Relaxed structures: I41/amd Sn(100) on R-3c Zr3O(11-23)

6 cells of Sn(100) on 2 of Zr3O(11-23), with [001] along [1-100]; the film is strained by +2.3% and +1.1% in the plane and −2.2% along its normal. The learned potential PET-MAD placed the film on the substrate, for up to three pairs of terminations. DFT then relaxed up to 6 Å on each side of the interface, with the rest of the substrate held and the rest of the film rigid, and the same atoms of each slab alone.

The interface (O20Sn48Zr60), relaxed in r2SCAN+rVV10:
128
Lattice="2.6023 9.4223 0 -12.2395 0 0 0 0 35.84" pbc="T T F"
O -7.469 5.484 7.023
O -1.35 5.484 7.023
Zr -9.276 6.125 7.827
Zr -3.157 6.125 7.827
O -4.348 8.027 7.869
O 1.772 8.027 7.869
Zr -10.293 2.918 7.985
Zr -4.174 2.918 7.985
Zr -8.6 9.191 7.983
Zr -2.48 9.191 7.983
Zr -6.269 6.819 8.1
Zr -0.149 6.819 8.1
Zr -7.216 3.783 8.214
Zr -1.096 3.783 8.214
Zr -8.114 0.511 8.3
Zr -1.994 0.511 8.3
O -10.055 1.105 9.285
O -3.935 1.105 9.285
Zr -5.894 1.697 10.274
Zr 0.226 1.697 10.274
Zr -5.11 4.821 10.293
Zr 1.01 4.821 10.293
Zr -4.214 7.905 10.276
Zr 1.905 7.905 10.276
O -7.035 3.648 10.491
O -0.915 3.648 10.491
Zr -8.954 2.468 10.668
Zr -2.834 2.468 10.668
Zr -8.161 5.586 10.723
Zr -2.042 5.586 10.723
Zr -7.246 8.784 10.707
Zr -1.127 8.784 10.707
O -10.102 6.167 11.725
O -3.983 6.167 11.725
Zr -6.806 3.53 12.741
Zr -0.686 3.53 12.741
Zr -5.918 6.745 12.741
Zr 0.202 6.745 12.741
Zr -7.694 0.435 12.8
Zr -1.574 0.435 12.8
O -7.035 8.704 12.967
O -0.915 8.704 12.967
Zr -8.978 7.55 13.135
Zr -2.858 7.55 13.135
Zr -10.754 1.24 13.193
Zr -4.634 1.24 13.193
Zr -9.866 4.455 13.193
Zr -3.746 4.455 13.193
O -6.587 1.829 14.188
O -0.469 1.831 14.188
Zr -6.811 8.597 15.228
Zr -0.698 8.605 15.229
Zr -8.525 2.389 15.256
Zr -2.408 2.387 15.258
Zr -7.729 5.52 15.321
Zr -1.602 5.519 15.332
O -9.658 4.332 15.486
O -3.533 4.33 15.485
Zr -6.367 0.101 15.605
Zr -0.243 0.109 15.6
Zr -5.483 3.202 15.593
Zr 0.635 3.208 15.588
Zr -4.667 6.282 15.649
Zr 1.456 6.292 15.654
O -6.606 6.895 16.73
O -0.475 6.921 16.732
O -0.06 0.018 17.708
Zr -9.467 4.258 17.733
Zr -3.338 4.266 17.733
Zr -8.532 7.511 17.739
O -3.594 9.411 17.719
Zr -10.284 1.083 17.848
Zr -4.184 1.098 17.849
Zr -2.394 7.519 17.752
Zr -7.178 1.942 18.117
Zr -1.012 1.996 18.112
Zr -6.397 5.131 18.133
Zr -5.425 8.235 18.078
Zr 0.696 8.288 18.086
Zr -0.241 5.193 18.162
Sn -10.183 6.204 20.036
Sn -4.053 6.229 20.011
Sn -11.072 3.055 20.093
Sn -4.954 3.112 20.082
Sn -7.88 3.875 20.421
Sn -1.76 3.856 20.425
Sn -6.931 7.021 20.438
Sn -8.558 0.698 20.464
Sn -2.447 0.695 20.462
Sn -0.843 6.994 20.46
Sn -9.157 9.303 20.458
Sn -2.996 9.416 20.495
Sn -5.025 2.817 23.034
Sn -10.988 3.465 23.021
Sn -4.197 5.855 22.954
Sn -10.097 6.516 23.018
Sn -8.837 0.18 23.315
Sn -11.826 0.415 23.315
Sn -2.476 1.24 23.35
Sn -7.99 3.291 23.284
Sn -1.587 4.382 23.315
Sn -7.118 6.474 23.321
Sn -0.638 7.527 23.351
Sn -3.355 8.836 23.367
Sn -5.585 0.855 26.122
Sn -8.502 1.364 26.126
Sn -11.271 2.425 26.122
Sn -1.948 2.935 26.126
Sn -4.718 3.996 26.122
Sn -7.634 4.505 26.126
Sn -10.404 5.566 26.122
Sn -1.081 6.076 26.126
Sn -3.85 7.136 26.122
Sn -6.767 7.646 26.126
Sn -9.536 8.707 26.122
Sn -0.213 9.216 26.126
Sn -11.739 0.742 28.796
Sn -2.354 1.474 28.798
Sn -5.185 2.313 28.796
Sn -8.04 3.044 28.798
Sn -10.871 3.883 28.796
Sn -1.487 4.614 28.798
Sn -4.318 5.454 28.796
Sn -7.173 6.185 28.798
Sn -10.004 7.024 28.796
Sn -0.619 7.755 28.798
Sn -3.45 8.594 28.796
Sn -6.305 9.326 28.798

The strained slab of I41/amd Sn(100) alone (Sn48), relaxed in r2SCAN+rVV10:
48
Lattice="2.6023 9.4223 0 -12.2395 0 0 0 0 21.6" pbc="T T F"
Sn -5.69 0.713 6.696
Sn -8.525 1.526 6.683
Sn -11.375 2.285 6.692
Sn -1.971 3.097 6.688
Sn -4.822 3.856 6.688
Sn -7.659 4.666 6.689
Sn -10.509 5.426 6.688
Sn -1.103 6.24 6.69
Sn -3.957 6.992 6.686
Sn -6.79 7.812 6.689
Sn -9.641 8.563 6.691
Sn -0.236 9.383 6.683
Sn -8.943 0.016 9.354
Sn -11.824 0.662 9.356
Sn -2.39 1.584 9.354
Sn -5.271 2.235 9.359
Sn -8.077 3.153 9.353
Sn -10.957 3.805 9.356
Sn -1.524 4.725 9.356
Sn -4.404 5.373 9.354
Sn -7.209 6.296 9.355
Sn -10.09 6.942 9.357
Sn -0.655 7.869 9.352
Sn -3.537 8.512 9.356
Sn -5.65 0.863 12.241
Sn -8.566 1.373 12.245
Sn -11.336 2.434 12.241
Sn -2.012 2.943 12.245
Sn -4.782 4.004 12.241
Sn -7.698 4.514 12.245
Sn -10.468 5.574 12.241
Sn -1.145 6.084 12.245
Sn -3.915 7.145 12.241
Sn -6.831 7.654 12.245
Sn -9.601 8.715 12.241
Sn -0.278 9.225 12.245
Sn -11.803 0.751 14.915
Sn -2.419 1.482 14.917
Sn -5.25 2.321 14.915
Sn -8.105 3.053 14.917
Sn -10.936 3.892 14.915
Sn -1.551 4.623 14.917
Sn -4.382 5.462 14.915
Sn -7.237 6.193 14.917
Sn -10.068 7.032 14.915
Sn -0.684 7.764 14.917
Sn -3.515 8.603 14.915
Sn -6.37 9.334 14.917

The interface (O20Sn48Zr60), relaxed in r2SCAN+rVV10:
128
Lattice="2.6023 9.4223 0 -12.2395 0 0 0 0 34.56" pbc="T T F"
Zr -9.427 0.927 6.839
Zr -3.307 0.927 6.839
O -10.485 2.928 6.79
O -4.365 2.928 6.79
Zr -7.695 7.197 6.788
Zr -1.576 7.197 6.788
Zr -8.589 4.045 6.863
Zr -2.47 4.045 6.863
Zr -4.67 8.056 7.118
Zr 1.449 8.056 7.118
Zr -6.355 1.778 7.168
Zr -0.235 1.778 7.168
Zr -5.519 4.843 7.196
Zr 0.6 4.843 7.196
O -7.479 5.437 8.17
O -1.36 5.437 8.17
Zr -9.433 6.038 9.145
Zr -3.313 6.038 9.145
Zr -10.317 2.804 9.169
Zr -4.197 2.804 9.169
Zr -8.6 9.138 9.207
Zr -2.48 9.138 9.207
O -4.441 8.008 9.379
O 1.678 8.008 9.379
Zr -6.377 6.83 9.546
Zr -0.257 6.83 9.546
Zr -8.146 0.512 9.623
Zr -2.026 0.512 9.623
Zr -7.254 3.738 9.616
Zr -1.134 3.738 9.616
O -10.101 1.093 10.64
O -3.981 1.093 10.64
Zr -5.918 1.675 11.639
Zr 0.202 1.675 11.639
Zr -4.204 7.882 11.639
Zr 1.916 7.882 11.639
Zr -5.092 4.787 11.698
Zr 1.028 4.787 11.698
O -7.035 3.633 11.865
O -0.915 3.633 11.865
Zr -8.978 2.48 12.032
Zr -2.858 2.48 12.032
Zr -8.152 5.592 12.091
Zr -2.032 5.592 12.091
Zr -7.264 8.807 12.091
Zr -1.144 8.807 12.091
O -10.106 6.178 13.084
O -3.984 6.175 13.086
Zr -6.815 3.536 14.131
Zr -0.694 3.543 14.125
Zr -5.885 6.734 14.144
Zr 0.228 6.735 14.145
Zr -7.724 0.448 14.207
Zr -1.597 0.447 14.208
O -7.079 8.675 14.393
O -0.956 8.678 14.389
Zr -9.851 4.477 14.53
Zr -3.727 4.468 14.539
Zr -9.043 7.598 14.486
Zr -2.921 7.593 14.493
Zr -10.787 1.24 14.555
Zr -4.673 1.233 14.554
O -6.611 1.825 15.632
O -0.473 1.846 15.629
O -6.464 6.798 16.197
O -0.35 6.821 16.203
Zr -8.541 2.401 16.627
Zr -2.404 2.406 16.604
O -9.711 4.338 16.67
O -3.584 4.304 16.701
Zr -6.835 8.784 16.707
Zr -0.709 8.807 16.705
Zr -7.743 5.342 16.885
Zr -1.617 5.345 16.882
Zr -6.371 0.059 17.047
Zr -5.428 3.132 17.002
Zr 0.688 3.181 17.008
Zr -4.596 6.235 17.028
Zr 1.54 6.291 17.026
Zr -0.222 0.114 17.064
Sn -10.243 1.192 19.029
Sn -4.062 1.306 19.024
Sn -8.519 7.454 19.018
Sn -2.376 7.581 19.011
Sn -6.983 1.97 19.349
Sn -0.927 1.994 19.345
Sn -5.296 8.249 19.344
Sn 0.84 8.253 19.35
Sn -6.021 5.045 19.411
Sn 0.112 5.046 19.418
Sn -9.247 4.205 19.463
Sn -3.073 4.532 19.57
Sn -4.25 0.703 21.917
Sn -2.479 7.074 21.939
Sn -10.15 1.421 21.99
Sn -8.414 7.798 21.958
Sn -7.163 1.362 22.243
Sn -5.422 7.625 22.203
Sn 0.992 8.715 22.244
Sn -0.692 2.447 22.264
Sn -6.285 4.497 22.258
Sn -9.252 4.789 22.304
Sn 0.096 5.572 22.307
Sn -3.428 3.678 22.384
Sn -10.453 0.451 25.073
Sn -1.13 0.961 25.077
Sn -3.899 2.021 25.073
Sn -6.816 2.531 25.077
Sn -9.585 3.592 25.073
Sn -0.262 4.101 25.077
Sn -3.032 5.162 25.073
Sn -5.948 5.672 25.077
Sn -8.718 6.732 25.073
Sn 0.605 7.242 25.077
Sn -2.164 8.303 25.073
Sn -5.081 8.812 25.077
Sn -4.367 0.339 27.747
Sn -7.222 1.07 27.75
Sn -10.053 1.909 27.747
Sn -0.668 2.64 27.75
Sn -3.499 3.479 27.747
Sn -6.354 4.21 27.75
Sn -9.185 5.05 27.747
Sn 0.199 5.781 27.75
Sn -2.632 6.62 27.747
Sn -5.487 7.351 27.75
Sn -8.318 8.19 27.747
Sn 1.067 8.922 27.75
